Relaxed surfaces of Y2CuSn6 (Cmmm)

Miller indices refer to the conventional cell with roughly a = 4.4 Å, b = 22.5 Å, c = 4.5 Å. A slab's termination, or an adsorbate's site, needn't be the most stable one. Unless it was free, the lattice is the bulk crystal's, which may come from another functional.

A (010) slab (1 Cu, 6 Sn and 2 Y atoms), relaxed in r2SCAN with the first 4 atoms held:
9
Lattice="4.3871 0 0 0 4.4928 0 0 0 24.2164" pbc="T T F"
Sn 2.194 0 10.823
Sn 0 2.246 10.868
Y 0 0 13.232
Sn 2.194 2.246 13.91
Sn 0 2.246 7.543
Sn 2.194 0 7.688
Cu 2.194 2.246 9.279
Sn 0 2.246 16.067
Y 2.194 0 16.244

A (130) slab (3 Cu, 18 Sn and 6 Y atoms), relaxed in r2SCAN:
27
Lattice="4.4928 0 0 0 13.0593 0 0 0 25.7697" pbc="T T F"
Sn 2.246 7.84 7.783
Sn 2.246 3.823 8.112
Sn 0 12.979 8.179
Cu 2.246 1.251 9.045
Y 0 9.701 9.063
Y 0 5.921 9.206
Sn 0 2.612 9.731
Sn 2.246 11.832 10.021
Sn 2.246 7.951 10.656
Sn 2.246 5.111 11.345
Sn 2.246 1.351 11.822
Sn 0 10.605 12.127
Y 0 7.417 12.848
Y 0 3.431 12.922
Cu 2.246 11.954 12.885
Sn 0 0.243 13.643
Sn 2.246 9.497 13.948
Sn 2.246 5.737 14.425
Sn 2.246 2.897 15.114
Sn 2.246 12.076 15.748
Sn 0 8.236 16.038
Y 0 4.927 16.564
Y 0 1.148 16.707
Cu 2.246 9.597 16.725
Sn 0 10.929 17.591
Sn 2.246 7.026 17.657
Sn 2.246 3.008 17.986

A (131) slab (8 Cu, 48 Sn and 16 Y atoms), relaxed in r2SCAN:
72
Lattice="12.3385 0 0 1.712 12.4416 0 0 0 26.8865" pbc="T T F"
Cu 2.251 12.33 8.402
Sn 11.46 1.98 8.472
Sn 12.178 4.735 8.507
Sn 12.637 7.855 8.503
Sn 12.604 10.71 8.455
Sn 8.412 3.602 8.684
Sn 9.302 9.809 8.722
Y 9.544 6.658 9.11
Y 8.62 0.484 9.161
Sn 6.41 5.596 9.29
Sn 7.275 11.797 9.31
Y 5.321 2.568 9.385
Y 6.174 8.782 9.379
Sn 2.555 4.356 9.562
Sn 3.026 7.539 9.595
Sn 3.474 10.491 9.649
Sn 2.233 1.369 9.657
Cu 12.696 3.084 10.691
Cu 13.55 9.343 10.678
Sn 10.458 1.816 11.42
Sn 10.863 4.896 11.361
Sn 11.323 8.04 11.373
Sn 11.709 11.139 11.399
Sn 6.808 0.668 11.742
Sn 7.684 6.89 11.691
Y 7.879 3.73 11.914
Y 4.476 5.71 11.939
Y 8.74 9.952 11.933
Y 5.363 11.921 12.006
Sn 4.62 2.533 12.367
Sn 5.496 8.747 12.36
Sn 1.082 1.382 12.6
Sn 1.558 4.525 12.586
Sn 1.933 7.614 12.574
Sn 2.408 10.756 12.602
Cu 11.988 6.312 13.417
Cu 11.129 0.09 13.47
Sn 9.221 1.878 14.301
Sn 9.697 5.021 14.287
Sn 10.082 8.088 14.285
Sn 10.557 11.229 14.313
Sn 6.159 3.869 14.52
Sn 6.995 10.097 14.526
Y 6.302 0.692 14.947
Y 7.128 6.922 14.88
Y 2.9 2.673 14.973
Y 3.751 8.892 14.953
Sn 3.971 5.735 15.145
Sn 4.807 11.953 15.195
Sn 12.254 1.507 15.526
Sn 12.659 4.586 15.466
Sn 13.12 7.705 15.488
Sn 13.506 10.804 15.514
Cu 10.421 3.318 16.195
Cu 11.28 9.5 16.208
Sn 8.546 5.033 17.23
Sn 9.017 8.353 17.237
Sn 8.223 2.047 17.324
Sn 9.464 11.305 17.291
Y 5.457 3.834 17.502
Y 6.316 10.062 17.507
Sn 4.368 0.806 17.596
Sn 5.216 7.047 17.576
Y 2.159 5.918 17.726
Y 2.947 12.186 17.777
Sn 2.366 2.8 18.202
Sn 3.189 9.035 18.164
Sn 10.939 1.668 18.379
Sn 11.657 4.422 18.414
Sn 12.225 8.134 18.431
Sn 12.192 10.989 18.383
Cu 10.239 6.514 18.484

A (151) slab (5 Cu, 30 Sn and 10 Y atoms), relaxed in r2SCAN:
45
Lattice="6.2794 0 0 1.383 13.7411 0 0 0 26.3965" pbc="T T F"
Sn 1.444 5.568 7.573
Sn 4.528 5.646 7.63
Sn 1.422 11.568 7.847
Y 2.853 8.579 7.929
Sn 6.006 9.213 8.033
Cu 3.018 3.459 8.156
Sn 1.4 1.363 8.315
Sn 4.708 1.384 8.346
Y 4.504 12.162 8.414
Sn 1.437 3.998 10.235
Sn 4.631 3.956 10.219
Y 6.143 6.854 10.342
Cu 6.211 1.768 10.648
Sn 4.536 9.84 10.554
Sn 2.993 7.322 10.717
Y 1.366 10.432 10.911
Sn 2.892 13.341 10.937
Sn 6.055 13.319 10.927
Sn 1.53 2.176 12.811
Sn 4.655 2.21 12.847
Y 3.071 5.049 12.889
Sn 1.454 8.134 13.14
Cu 3.14 0 13.198
Sn 6.209 5.607 13.257
Y 4.591 8.693 13.508
Sn 3.008 11.531 13.55
Sn 6.132 11.565 13.585
Sn 1.607 0.422 15.47
Sn 4.77 0.4 15.46
Y 6.296 3.309 15.486
Sn 4.67 6.419 15.679
Cu 1.452 11.973 15.749
Sn 3.126 3.901 15.842
Y 1.519 6.887 16.054
Sn 6.226 9.743 16.161
Sn 3.032 9.785 16.178
Y 3.159 1.579 17.982
Sn 2.955 12.357 18.05
Sn 6.262 12.378 18.081
Cu 4.644 10.282 18.24
Sn 1.656 4.528 18.364
Sn 6.24 2.173 18.549
Y 4.809 5.162 18.468
Sn 3.135 8.095 18.767
Sn 6.218 8.173 18.823

A (111) slab (8 Cu, 48 Sn and 16 Y atoms), relaxed in r2SCAN:
72
Lattice="11.4915 0 0 -1.6748 12.4466 0 0 0 27.7355" pbc="T T F"
Sn 5.011 0.616 8.285
Sn 4.326 6.862 8.264
Cu 0.05 0.003 8.478
Y 3.918 3.716 8.485
Y 3.073 9.863 8.486
Sn 9.654 1.601 9.01
Sn 9.618 4.448 8.967
Sn 9.176 7.616 8.969
Sn 8.502 10.392 9.022
Sn 1.527 1.853 9.42
Sn 1.002 4.86 9.38
Sn 0.578 7.993 9.369
Sn 0.279 11.033 9.414
Sn 6.5 2.489 9.953
Sn 5.702 8.717 9.977
Y 6.754 5.698 10.189
Y 5.845 11.922 10.25
Cu 11.045 3.048 10.925
Cu 10.204 9.324 10.92
Y 3.02 6.704 11.251
Y 3.93 0.498 11.369
Sn 4.116 3.671 11.516
Sn 3.323 9.892 11.513
Sn 9.506 1.236 12.116
Sn 9.047 4.388 12.059
Sn 8.679 7.474 12.08
Sn 8.205 10.622 12.111
Sn 1.169 1.681 12.546
Sn 0.779 4.791 12.525
Sn 0.325 7.922 12.52
Sn -0.053 11.031 12.537
Y 6.726 2.463 13.247
Sn 5.67 5.5 13.187
Y 5.902 8.674 13.253
Sn 4.842 11.704 13.261
Cu 10.236 6.092 13.841
Cu 9.398 12.314 13.895
Sn 4.146 0.46 14.549
Y 3.09 3.497 14.488
Sn 3.3 6.703 14.474
Y 2.24 9.732 14.483
Sn 9.037 1.169 15.21
Sn 8.648 4.279 15.19
Sn 8.195 7.376 15.198
Sn 7.816 10.484 15.215
Sn 0.31 4.724 15.62
Sn -0.063 7.785 15.625
Sn 0.769 1.572 15.677
Sn -0.537 10.932 15.655
Sn 5.7 2.289 16.219
Sn 4.819 8.515 16.222
Y 5.887 5.462 16.367
Y 5.122 11.702 16.485
Cu 10.263 2.912 16.811
Cu 9.43 9.083 16.815
Y 3.062 0.262 17.547
Y 2.296 6.484 17.486
Sn 3.316 3.471 17.782
Sn 2.44 9.689 17.759
Sn 8.289 4.107 18.315
Sn 7.863 7.373 18.322
Sn 8.815 1.1 18.356
Sn 7.563 10.413 18.366
Sn 0.163 4.359 18.725
Sn -0.361 8.015 18.713
Sn 0.199 1.511 18.769
Sn -1.034 10.79 18.767
Y 5.069 8.543 19.249
Y 5.899 2.244 19.25
Cu 9.767 5.957 19.257
Sn 4.805 5.344 19.45
Sn 3.815 11.545 19.472
